Relaxed structures from a DFT study of interstitial O in SiGe (F-43m)

They can include metastable forms and reference structures, such as a clean host or a free molecule. Learned potentials proposed many of the starting structures, and made any amorphous part.

A periodic cell (Ge128OSi128), relaxed in HSE06:
257
Lattice="-11.1025 11.1025 11.1025 11.1025 -11.1025 11.1025 11.1025 11.1025 -11.1025" pbc="T T T"
Si 15.264 6.939 -6.938
Si 12.489 9.713 -6.941
Si 9.713 12.488 -6.944
Ge 8.326 5.553 -5.552
Ge 13.876 5.55 -5.552
Ge 11.1 8.326 -5.554
Ge 8.313 11.104 -5.565
Ge 5.551 8.327 -5.55
Si 15.264 4.165 -4.161
Si 6.937 6.938 -4.162
Si 12.488 6.937 -4.166
Si 4.161 9.714 -4.163
Si 9.691 9.711 -4.186
Si 6.932 12.487 -4.166
Si 4.16 15.263 -4.161
Ge 13.877 2.777 -2.773
Ge 5.548 5.549 -2.778
Ge 11.101 5.55 -2.776
Ge 2.773 8.328 -2.774
Ge 8.325 8.325 -2.775
Ge 13.874 8.326 -2.778
Ge 5.549 11.1 -2.775
Ge 11.065 11.104 -2.811
Ge 2.773 13.875 -2.775
Ge 8.318 13.869 -2.773
Ge 5.543 16.587 -2.708
Si 9.711 1.39 -1.391
Si 15.267 1.39 -1.386
Si 1.389 4.161 -1.391
Si 6.938 4.161 -1.392
Si 12.491 4.167 -1.385
Si 4.162 6.937 -1.389
Si 9.714 6.936 -1.385
Si 1.386 9.713 -1.386
Si 6.936 9.712 -1.388
Si 12.432 9.709 -1.442
Si 4.162 12.487 -1.385
Si 9.702 12.485 -1.393
Si 1.387 15.265 -1.387
Si 4.16 18.039 -1.385
Si 6.939 15.224 -1.345
Ge 8.327 0.002 0.001
Ge 13.887 0.003 0.011
Ge 19.432 0.001 -0.003
Ge 5.552 2.774 -0.002
Ge 11.1 2.778 -0.002
Ge 16.654 2.778 0.002
Ge 2.775 5.549 -0.001
Ge 8.325 5.548 -0.002
Ge 13.881 5.555 0.004
Ge -0.003 8.327 0.002
Ge 5.549 8.324 0
Ge 11.104 8.323 0.004
Ge 2.774 11.1 0.001
Ge 8.323 11.096 0.003
Ge 5.547 13.85 0.029
Ge 0 13.876 0.002
Ge 2.773 16.653 0.003
Ge 0.002 19.429 -0.002
Si 4.161 -1.386 1.387
Si 9.713 -1.383 1.391
Si 15.27 -1.387 1.392
Si 1.387 1.388 1.385
Si 6.94 1.39 1.388
Si 12.49 1.391 1.388
Si 18.043 1.388 1.386
Si 4.165 4.162 1.386
Si 9.718 4.168 1.388
Si 15.269 4.167 1.392
Si 1.387 6.936 1.389
Si 6.939 6.938 1.386
Si 12.509 6.949 1.4
Si -1.386 9.708 1.403
Si 4.162 9.712 1.388
Si 9.714 9.711 1.388
Si 1.389 12.489 1.39
Si 6.939 12.473 1.406
Si -1.387 15.262 1.391
Si 4.162 15.264 1.392
Si 1.386 18.041 1.39
Si -1.387 20.817 1.385
Ge 2.775 -2.776 2.775
Ge 8.312 -2.761 2.775
Ge 13.88 -2.772 2.78
Ge 19.429 -2.775 2.773
Ge 0 -0.001 2.773
Ge 5.55 0.002 2.774
Ge 11.103 0.003 2.777
Ge 16.653 0.002 2.774
Ge -2.775 2.776 2.774
Ge 2.785 2.766 2.773
Ge 8.33 2.779 2.775
Ge 13.877 2.779 2.776
Ge 0.024 5.523 2.778
Ge 5.552 5.55 2.774
Ge 11.109 5.557 2.775
Ge -2.71 8.271 2.802
Ge 2.775 8.325 2.774
Ge 8.327 8.324 2.777
Ge 0.006 11.1 2.779
Ge 5.548 11.092 2.786
Ge -2.776 13.879 2.786
Ge 2.774 13.878 2.779
Ge 8.323 13.876 2.782
Ge -0.001 16.653 2.777
Ge 5.549 16.653 2.778
Si 15.264 -4.161 4.167
Si 9.691 -4.14 4.167
Si 6.932 -1.38 4.165
Si 12.489 -1.385 4.165
Si 18.034 -1.389 4.156
Si 4.167 1.385 4.163
Si 9.715 1.391 4.165
Si 15.264 1.389 4.162
Si 1.404 4.145 4.164
Si -4.16 4.159 4.169
Si 6.941 4.165 4.162
Si 12.493 4.167 4.166
Si -1.343 6.891 4.184
Si 4.165 6.94 4.16
Si 9.719 6.94 4.163
Si 1.391 9.711 4.168
Si 6.94 9.711 4.167
Si -1.386 12.475 4.17
Si 4.162 12.49 4.166
Si 1.386 15.264 4.165
Si 6.936 15.266 4.167
Si -1.389 18.041 4.161
Si -4.002 9.483 4.396
Ge 2.777 -0.004 5.548
Ge 0.006 2.764 5.547
Ge 5.554 2.777 5.548
Ge 2.78 5.55 5.546
Ge 13.885 5.561 5.545
Ge 5.55 8.329 5.549
Ge 11.107 8.33 5.548
Ge 8.325 -5.552 5.553
Ge 13.874 -5.548 5.553
Ge 5.551 -2.777 5.551
Ge 11.1 -2.772 5.552
Ge 8.327 0.003 5.551
Ge 13.878 0.001 5.552
Ge 11.104 2.778 5.552
Ge 16.65 2.775 5.552
Ge -2.759 5.522 5.569
Ge 8.33 5.552 5.551
Ge 0.017 8.316 5.563
Ge -2.71 11.076 5.608
Ge 2.775 11.104 5.554
Ge 8.327 11.102 5.554
Ge -0.003 13.876 5.551
Ge 5.549 13.879 5.554
Ge -5.491 8.18 5.699
Si 9.714 -6.941 6.942
Si 6.937 -4.164 6.941
Si 12.488 -4.161 6.942
Si 4.162 -1.391 6.938
Si 9.713 -1.385 6.94
Si 1.386 1.381 6.932
Si 6.94 1.39 6.938
Si 12.489 1.386 6.941
Si -1.375 4.141 6.948
Si 4.166 4.169 6.93
Si 9.716 4.164 6.941
Si 1.4 6.932 6.946
Si 6.942 6.948 6.931
Si 12.495 6.942 6.937
Si -6.903 9.697 6.926
Si 4.165 9.718 6.939
Si 9.719 9.715 6.939
Si -4.163 12.472 6.925
Si 1.387 12.49 6.943
Si 6.939 12.492 6.941
Si -1.391 15.264 6.938
Si -1.342 9.695 6.988
Si -4.127 6.824 7.054
Ge 8.325 -8.324 8.33
Ge 11.101 -5.551 8.329
Ge 5.548 -5.548 8.329
Ge 8.326 -2.775 8.325
Ge 5.547 0.004 8.321
Ge 11.101 0 8.328
Ge 2.768 2.787 8.309
Ge 8.327 2.776 8.329
Ge 0.001 5.55 8.329
Ge 5.549 5.568 8.31
Ge 11.105 5.553 8.325
Ge 2.779 8.333 8.328
Ge 8.33 8.328 8.326
Ge -5.546 11.096 8.327
Ge 5.552 11.105 8.328
Ge -8.324 13.874 8.324
Ge -2.785 13.874 8.315
Ge -2.759 8.309 8.357
Ge 0.024 11.101 8.356
Si 6.937 -6.935 9.718
Si 4.165 -4.158 9.721
Si 9.712 -4.162 9.717
Si 6.936 -1.384 9.708
Si 4.149 1.4 9.69
Si 9.715 1.385 9.719
Si 1.385 4.166 9.713
Si 6.937 4.189 9.689
Si -1.375 6.93 9.738
Si 4.166 6.949 9.71
Si 9.716 6.938 9.715
Si -9.711 9.712 9.711
Si -4.159 9.71 9.719
Si 1.404 9.715 9.734
Si 6.941 9.717 9.713
Si -6.936 12.487 9.712
Ge 2.677 0.029 11.007
Ge 11.1 -8.325 11.101
Ge 8.317 -5.539 11.107
Ge 5.549 -2.756 11.106
Ge 8.327 -0.01 11.102
Ge -0.026 2.788 11.09
Ge 5.532 2.82 11.059
Ge -2.784 5.549 11.112
Ge 8.327 5.55 11.103
Ge 2.768 5.569 11.092
Ge -5.555 8.327 11.104
Ge 0.006 8.331 11.114
Ge 5.554 8.33 11.102
Ge -8.328 11.103 11.099
Si 4.045 -1.353 12.359
Si 6.954 1.456 12.422
Si 9.711 -6.936 12.489
Si 6.939 -4.149 12.509
Si 1.354 1.406 12.473
Si -1.401 4.169 12.497
Si 4.149 4.189 12.479
Si -4.17 6.942 12.494
Si 1.386 6.947 12.498
Si 6.94 6.941 12.488
Ge 5.243 0.288 13.591
Ge 2.677 2.872 13.849
Ge 5.556 -5.551 13.885
Ge 2.802 -2.75 13.883
Ge -0.005 0.004 13.875
Ge -0.038 5.587 13.877
Ge 5.547 5.558 13.875
O 5.89 -0.878 14.76
Si 4.045 1.52 15.231
Si 4.199 -4.15 15.284
Si 1.39 -1.381 15.26
Si -1.389 1.388 15.27
Si 1.329 4.219 15.272
Si 6.936 4.171 15.263
Ge 2.803 -0.005 16.628
Ge 5.549 2.773 16.635
Ge 0.001 2.772 16.658
Si 1.406 1.376 18.032
Si 4.165 4.158 18.037
Ge 2.783 -2.769 19.42
Ge 0.007 0.001 19.424
Si -1.384 1.388 20.813

A periodic cell (Ge128OSi128), relaxed in DD-r2SCAN (7.7% exact exchange):
257
Lattice="-11.0769 11.0769 11.0769 11.0769 -11.0769 11.0769 11.0769 11.0769 -11.0769" pbc="T T T"
Ge 8.309 8.308 -8.31
Si 9.692 12.459 -6.928
Ge 8.294 11.078 -5.553
Ge 8.308 5.54 -5.539
Ge 13.845 5.537 -5.539
Ge 5.539 8.308 -5.537
Ge 11.075 8.307 -5.542
Si 15.23 4.155 -4.152
Si 6.922 6.922 -4.152
Si 12.46 6.92 -4.156
Si 4.153 9.691 -4.153
Si 9.669 9.689 -4.176
Si 6.917 12.458 -4.156
Si 4.152 15.228 -4.151
Ge 13.846 2.771 -2.767
Ge 5.536 5.536 -2.772
Ge 11.076 5.537 -2.769
Ge 2.768 8.308 -2.767
Ge 8.307 8.306 -2.769
Ge 13.843 8.306 -2.772
Ge 5.537 11.074 -2.768
Ge 11.04 11.078 -2.805
Ge 2.767 13.843 -2.768
Ge 8.3 13.837 -2.766
Ge 5.532 16.548 -2.701
Si 9.69 1.386 -1.388
Si 15.233 1.387 -1.382
Si 1.387 4.151 -1.387
Si 6.922 4.151 -1.389
Si 12.463 4.157 -1.382
Si 4.153 6.921 -1.385
Si 9.693 6.92 -1.382
Si 1.383 9.691 -1.382
Si 6.921 9.689 -1.384
Si 12.404 9.687 -1.439
Si 4.153 12.457 -1.382
Si 9.68 12.455 -1.39
Si 1.385 15.23 -1.384
Si 4.152 17.997 -1.381
Si 6.924 15.188 -1.341
Ge 8.309 0.002 0.001
Ge 13.856 0.003 0.01
Ge 19.389 0.001 -0.003
Ge 5.54 2.767 -0.002
Ge 11.076 2.771 -0.002
Ge 16.617 2.772 0.002
Ge 2.77 5.536 -0.001
Ge 8.306 5.535 -0.002
Ge 13.85 5.542 0.005
Ge -0.002 8.308 0.002
Ge 5.538 8.305 0
Ge 11.079 8.304 0.004
Ge 2.769 11.074 0.001
Ge 8.305 11.07 0.003
Ge 0.002 13.844 0.002
Ge 5.535 13.817 0.029
Ge 2.767 16.614 0.004
Ge 0.003 19.384 -0.002
Si 4.152 -1.383 1.384
Si 9.692 -1.38 1.388
Si 15.235 -1.384 1.388
Si 1.385 1.385 1.382
Si 6.925 1.387 1.385
Si 12.462 1.387 1.385
Si 18.002 1.385 1.383
Si 4.156 4.152 1.383
Si 9.697 4.158 1.385
Si 15.235 4.157 1.389
Si 1.384 6.919 1.386
Si 6.924 6.921 1.383
Si 12.481 6.933 1.397
Si -1.382 9.686 1.4
Si 4.154 9.69 1.385
Si 9.692 9.689 1.385
Si 6.924 12.443 1.403
Si 1.387 12.46 1.387
Si -1.383 15.227 1.388
Si 4.153 15.228 1.389
Si 1.384 17.999 1.387
Si -1.383 20.768 1.382
Ge 2.77 -2.77 2.769
Ge 8.294 -2.755 2.769
Ge 13.849 -2.766 2.774
Ge 0.001 -0.002 2.766
Ge 5.539 0.002 2.768
Ge 11.078 0.003 2.771
Ge 16.615 0.002 2.767
Ge -2.768 2.769 2.767
Ge 2.779 2.759 2.767
Ge 8.312 2.772 2.768
Ge 13.846 2.772 2.77
Ge 0.024 5.51 2.771
Ge 5.54 5.537 2.768
Ge 11.085 5.544 2.769
Ge -2.706 8.255 2.796
Ge 2.769 8.305 2.768
Ge 8.309 8.305 2.77
Ge 0.007 11.074 2.772
Ge 5.537 11.066 2.78
Ge -2.767 13.846 2.78
Ge 2.769 13.845 2.772
Ge 8.305 13.843 2.776
Ge 0 16.614 2.77
Ge 5.537 16.615 2.772
Si 17.993 -1.386 4.146
Si 4.153 -4.154 4.155
Si 15.23 -4.152 4.157
Si 9.67 -4.131 4.158
Si 1.384 -1.386 4.152
Si 6.917 -1.377 4.156
Si 12.461 -1.382 4.155
Si 4.159 1.381 4.154
Si 9.694 1.388 4.155
Si 15.229 1.385 4.152
Si -4.149 4.149 4.159
Si 1.401 4.136 4.154
Si 6.927 4.155 4.152
Si 12.466 4.158 4.157
Si -1.34 6.876 4.173
Si 4.156 6.924 4.151
Si 9.697 6.924 4.154
Si 1.389 9.688 4.158
Si 6.925 9.688 4.158
Si -1.382 12.446 4.161
Si 4.154 12.461 4.157
Si 1.383 15.228 4.156
Si -1.385 17.999 4.152
Si -3.996 9.46 4.386
Ge 8.307 -5.539 5.541
Ge 13.843 -5.536 5.54
Ge 5.539 -2.771 5.539
Ge 11.075 -2.766 5.54
Ge 2.772 -0.005 5.536
Ge 8.309 0.002 5.538
Ge 13.847 0.001 5.539
Ge 0.007 2.758 5.535
Ge 5.542 2.77 5.536
Ge 11.08 2.771 5.54
Ge 16.612 2.768 5.539
Ge 2.774 5.537 5.533
Ge 8.311 5.539 5.538
Ge 13.855 5.548 5.532
Ge 0.017 8.297 5.55
Ge 5.538 8.309 5.537
Ge 11.083 8.311 5.535
Ge 2.769 11.078 5.541
Ge 8.309 11.076 5.542
Ge -0.002 13.844 5.538
Ge 5.538 13.846 5.542
Ge -2.752 5.509 5.557
Ge -2.706 11.05 5.592
Ge -5.476 8.158 5.689
Si 9.693 -6.925 6.926
Si 6.922 -4.155 6.925
Si 12.46 -4.151 6.926
Si 4.153 -1.388 6.922
Si 9.692 -1.382 6.924
Si 1.384 1.377 6.916
Si 6.925 1.387 6.922
Si 12.461 1.383 6.925
Si -1.371 4.131 6.932
Si 4.157 4.159 6.914
Si 9.695 4.154 6.925
Si 1.397 6.916 6.93
Si 6.927 6.931 6.915
Si 12.467 6.926 6.921
Si -6.885 9.674 6.91
Si 4.156 9.696 6.923
Si 9.697 9.692 6.923
Si -4.153 12.442 6.908
Si 1.384 12.461 6.927
Si 6.924 12.463 6.925
Si -6.92 15.225 6.918
Si -1.387 15.229 6.922
Si -4.116 6.807 7.04
Si -1.34 9.673 6.97
Ge 8.306 -8.305 8.311
Ge 5.536 -5.536 8.31
Ge 11.076 -5.538 8.31
Ge 8.308 -2.769 8.306
Ge 5.535 0.003 8.302
Ge 11.077 -0.001 8.309
Ge 2.762 2.78 8.29
Ge 8.308 2.769 8.31
Ge 0.002 5.537 8.31
Ge 11.081 5.54 8.306
Ge 5.537 5.554 8.292
Ge -8.299 8.314 8.298
Ge -2.752 8.29 8.338
Ge 2.774 8.313 8.309
Ge 8.311 8.308 8.307
Ge -5.532 11.07 8.308
Ge 0.024 11.075 8.336
Ge 5.54 11.079 8.309
Ge -8.304 13.842 8.305
Ge -2.778 13.841 8.296
Si 6.922 -6.919 9.696
Si 9.69 -4.152 9.694
Si 4.156 -4.149 9.698
Si 6.921 -1.381 9.685
Si 4.14 1.396 9.667
Si 9.694 1.381 9.696
Si 1.383 4.156 9.691
Si 6.921 4.178 9.668
Si -1.371 6.914 9.715
Si 4.157 6.933 9.687
Si 9.695 6.922 9.692
Si -9.688 9.69 9.689
Si -4.149 9.687 9.697
Si 1.401 9.692 9.71
Si 6.926 9.694 9.691
Si -6.919 12.458 9.689
Ge 2.671 0.029 10.98
Ge 5.521 2.81 11.036
Ge 11.076 -8.306 11.075
Ge 8.299 -5.526 11.082
Ge 5.537 -2.749 11.08
Ge 8.309 -0.011 11.077
Ge -0.025 2.782 11.064
Ge -2.777 5.536 11.086
Ge 8.308 5.537 11.077
Ge 2.762 5.556 11.066
Ge -5.542 8.307 11.078
Ge 0.007 8.312 11.089
Ge 5.542 8.311 11.076
Ge -8.308 11.077 11.074
Si 4.036 -1.349 12.329
Si 1.351 1.403 12.443
Si 6.941 1.449 12.397
Si 4.14 4.179 12.45
Si 9.69 -6.92 12.46
Si 6.924 -4.138 12.481
Si -1.397 4.159 12.468
Si -4.16 6.926 12.465
Si 1.384 6.93 12.469
Si 6.925 6.924 12.459
Ge 5.23 0.287 13.559
Ge -0.004 0.003 13.843
Ge 2.672 2.866 13.817
Ge 5.535 5.544 13.843
Ge -0.037 5.574 13.845
Ge 5.545 -5.538 13.854
Ge 2.799 -2.743 13.851
O 5.86 -0.885 14.731
Si 4.192 -4.14 15.249
Si 1.389 -1.378 15.224
Si -1.385 1.385 15.235
Si 4.037 1.517 15.196
Si -4.156 4.154 15.234
Si 1.327 4.208 15.236
Si 6.921 4.161 15.228
Ge 2.799 -0.005 16.589
Ge 0.002 2.766 16.62
Ge 5.537 2.766 16.596
Si 1.405 1.372 17.99
Ge 0.008 0.001 19.38
Si -1.38 1.385 20.765

A periodic cell (Ge128OSi128), relaxed in r2SCAN:
257
Lattice="-11.0934 11.0934 11.0934 11.0934 -11.0934 11.0934 11.0934 11.0934 -11.0934" pbc="T T T"
Ge 8.321 8.32 -8.322
Si 9.706 12.477 -6.938
Ge 8.307 11.094 -5.561
Ge 8.32 5.548 -5.547
Ge 13.866 5.545 -5.547
Ge 5.548 8.32 -5.545
Ge 11.092 8.319 -5.55
Si 15.252 4.161 -4.158
Si 6.933 6.932 -4.159
Si 12.479 6.931 -4.162
Si 4.159 9.706 -4.159
Si 9.684 9.703 -4.183
Si 6.928 12.477 -4.163
Si 4.158 15.25 -4.157
Ge 13.867 2.775 -2.771
Ge 5.544 5.545 -2.776
Ge 11.093 5.545 -2.773
Ge 2.772 8.321 -2.772
Ge 8.32 8.318 -2.773
Ge 13.863 8.319 -2.776
Ge 5.545 11.091 -2.772
Ge 11.057 11.095 -2.809
Ge 2.771 13.863 -2.772
Ge 8.313 13.857 -2.771
Ge 5.54 16.572 -2.705
Si 9.704 1.388 -1.39
Si 15.256 1.389 -1.384
Si 1.389 4.158 -1.39
Si 6.933 4.157 -1.391
Si 12.482 4.163 -1.384
Si 4.159 6.931 -1.388
Si 9.707 6.93 -1.384
Si 1.386 9.705 -1.384
Si 6.932 9.704 -1.386
Si 12.422 9.701 -1.441
Si 4.159 12.476 -1.384
Si 9.694 12.474 -1.392
Si 1.387 15.253 -1.386
Si 4.158 18.024 -1.383
Si 6.934 15.21 -1.343
Ge 8.322 0.002 0.001
Ge 13.876 0.003 0.01
Ge 19.418 0.001 -0.003
Ge 5.548 2.772 -0.002
Ge 11.092 2.775 -0.002
Ge 16.641 2.776 0.002
Ge 2.774 5.545 -0.001
Ge 8.319 5.543 -0.002
Ge 13.871 5.55 0.005
Ge -0.002 8.32 0.002
Ge 5.546 8.317 0
Ge 11.096 8.316 0.004
Ge 2.773 11.09 0.001
Ge 8.318 11.087 0.003
Ge 5.544 13.837 0.03
Ge 0.002 13.865 0.002
Ge 2.771 16.639 0.004
Ge 0.003 19.412 -0.002
Si 4.159 -1.385 1.386
Si 9.706 -1.382 1.39
Si 15.258 -1.386 1.39
Si 1.387 1.387 1.384
Si 6.936 1.389 1.387
Si 12.48 1.389 1.387
Si 18.029 1.387 1.385
Si 4.162 4.158 1.385
Si 9.711 4.164 1.387
Si 15.258 4.163 1.391
Si 1.387 6.929 1.388
Si 6.935 6.932 1.385
Si 12.5 6.944 1.4
Si -1.384 9.7 1.402
Si 4.16 9.704 1.387
Si 9.707 9.703 1.387
Si 1.389 12.478 1.389
Si 6.935 12.462 1.405
Si -1.384 15.25 1.39
Si 4.159 15.251 1.391
Si 1.386 18.026 1.389
Si -1.385 20.799 1.384
Ge 2.774 -2.774 2.773
Ge 8.307 -2.759 2.773
Ge 13.87 -2.77 2.778
Ge 0.001 -0.002 2.77
Ge 5.547 0.003 2.772
Ge 11.095 0.003 2.775
Ge 16.64 0.002 2.771
Ge -2.772 2.773 2.772
Ge 2.783 2.764 2.771
Ge 8.324 2.776 2.772
Ge 13.867 2.777 2.774
Ge 0.023 5.519 2.776
Ge 5.549 5.546 2.772
Ge 11.101 5.552 2.773
Ge -2.711 8.269 2.8
Ge 2.774 8.318 2.772
Ge 8.321 8.317 2.775
Ge 0.007 11.091 2.776
Ge 5.545 11.083 2.784
Ge -2.771 13.867 2.784
Ge 2.773 13.866 2.777
Ge 8.318 13.864 2.78
Ge 0 16.639 2.774
Si 4.159 -4.16 4.161
Si 15.253 -4.158 4.164
Si 9.684 -4.137 4.164
Si 1.387 -1.388 4.158
Si 6.927 -1.379 4.162
Si 12.48 -1.384 4.162
Si 18.02 -1.388 4.153
Si 4.164 1.384 4.16
Si 9.709 1.39 4.161
Si 15.252 1.387 4.158
Si 1.403 4.143 4.16
Si -4.155 4.155 4.165
Si 6.937 4.162 4.159
Si 12.484 4.164 4.163
Si -1.343 6.888 4.179
Si 4.162 6.934 4.157
Si 9.712 6.934 4.16
Si 1.391 9.702 4.164
Si 6.936 9.703 4.164
Si -1.384 12.465 4.167
Si 4.16 12.479 4.163
Si 1.386 15.251 4.162
Si -1.387 18.026 4.158
Si -4.005 9.474 4.393
Ge 8.32 -5.547 5.549
Ge 13.863 -5.544 5.548
Ge 5.548 -2.775 5.547
Ge 11.092 -2.77 5.548
Ge 2.776 -0.005 5.544
Ge 8.321 0.002 5.547
Ge 13.867 0.001 5.547
Ge 0.007 2.762 5.543
Ge 5.55 2.774 5.544
Ge 11.096 2.775 5.548
Ge 16.637 2.772 5.547
Ge 2.778 5.546 5.541
Ge 8.324 5.547 5.546
Ge 13.875 5.557 5.541
Ge 5.547 8.321 5.546
Ge 11.1 8.323 5.544
Ge 2.774 11.095 5.549
Ge 8.321 11.092 5.55
Ge -0.002 13.865 5.547
Ge 5.546 13.867 5.55
Ge -2.756 5.517 5.565
Ge 0.017 8.309 5.558
Ge -2.711 11.067 5.598
Ge -5.484 8.168 5.699
Si 9.708 -6.936 6.937
Si 6.933 -4.161 6.935
Si 12.479 -4.158 6.936
Si 4.159 -1.39 6.932
Si 9.706 -1.384 6.934
Si 1.386 1.379 6.926
Si 6.935 1.389 6.932
Si 12.48 1.385 6.935
Si -1.373 4.137 6.942
Si 4.163 4.165 6.924
Si 9.709 4.16 6.935
Si 1.399 6.927 6.94
Si 6.937 6.941 6.926
Si 12.486 6.936 6.931
Si -6.895 9.688 6.92
Si 4.162 9.71 6.933
Si 9.712 9.707 6.933
Si -4.159 12.461 6.918
Si 1.387 12.479 6.938
Si 6.935 12.481 6.935
Si -1.389 15.251 6.932
Si -1.343 9.688 6.979
Si -4.122 6.816 7.051
Ge 8.319 -8.317 8.324
Ge 5.544 -5.544 8.322
Ge 11.093 -5.546 8.322
Ge 8.32 -2.773 8.319
Ge 5.544 0.003 8.314
Ge 11.094 -0.001 8.321
Ge 2.767 2.785 8.303
Ge 8.321 2.773 8.322
Ge 0.002 5.545 8.322
Ge 11.098 5.548 8.319
Ge 5.545 5.562 8.305
Ge -8.311 8.326 8.31
Ge 2.778 8.326 8.321
Ge 8.324 8.321 8.319
Ge -5.54 11.086 8.32
Ge 0.024 11.091 8.348
Ge 5.549 11.095 8.321
Ge -8.316 13.862 8.317
Ge -2.782 13.862 8.308
Ge -2.756 8.302 8.35
Si 6.933 -6.929 9.71
Si 4.163 -4.155 9.713
Si 9.705 -4.158 9.709
Si 6.931 -1.383 9.7
Si 4.146 1.398 9.682
Si 9.709 1.384 9.71
Si 1.385 4.162 9.705
Si 6.932 4.184 9.683
Si -1.373 6.924 9.73
Si 4.163 6.943 9.701
Si 9.709 6.932 9.707
Si -9.702 9.704 9.703
Si -4.155 9.702 9.712
Si 1.403 9.707 9.724
Si 6.937 9.708 9.705
Si -6.929 12.476 9.704
Ge 2.675 0.029 10.997
Ge 11.092 -8.318 11.092
Ge 8.311 -5.534 11.098
Ge 5.545 -2.754 11.097
Ge 8.323 -0.011 11.093
Ge -0.025 2.786 11.081
Ge 5.53 2.813 11.053
Ge -2.781 5.544 11.103
Ge 8.321 5.545 11.094
Ge 2.767 5.564 11.082
Ge -5.55 8.32 11.095
Ge 0.007 8.324 11.105
Ge 5.55 8.323 11.093
Ge -8.32 11.093 11.09
Si 4.043 -1.351 12.347
Si 6.952 1.45 12.417
Si 9.704 -6.93 12.478
Si 6.934 -4.145 12.499
Si 1.353 1.405 12.462
Si -1.399 4.166 12.486
Si 4.146 4.185 12.468
Si -4.166 6.936 12.483
Si 1.386 6.941 12.488
Si 6.935 6.935 12.478
Ge 5.237 0.288 13.579
Ge 2.675 2.87 13.838
Ge 5.553 -5.547 13.874
Ge 2.803 -2.747 13.872
Ge -0.003 0.003 13.863
Ge -5.548 5.546 13.87
Ge -0.037 5.583 13.866
Ge 5.544 5.553 13.864
O 5.857 -0.892 14.759
Si 1.391 -1.38 15.247
Si 4.042 1.52 15.218
Si 4.198 -4.147 15.272
Si -1.386 1.387 15.257
Si -4.162 4.16 15.257
Si 1.328 4.215 15.259
Si 6.931 4.167 15.25
Ge 2.803 -0.005 16.614
Ge 0.002 2.77 16.644
Ge 5.545 2.77 16.621
Si 1.407 1.374 18.016
Si 4.163 4.154 18.022
Ge 0.008 0.001 19.408
Si -1.382 1.387 20.796
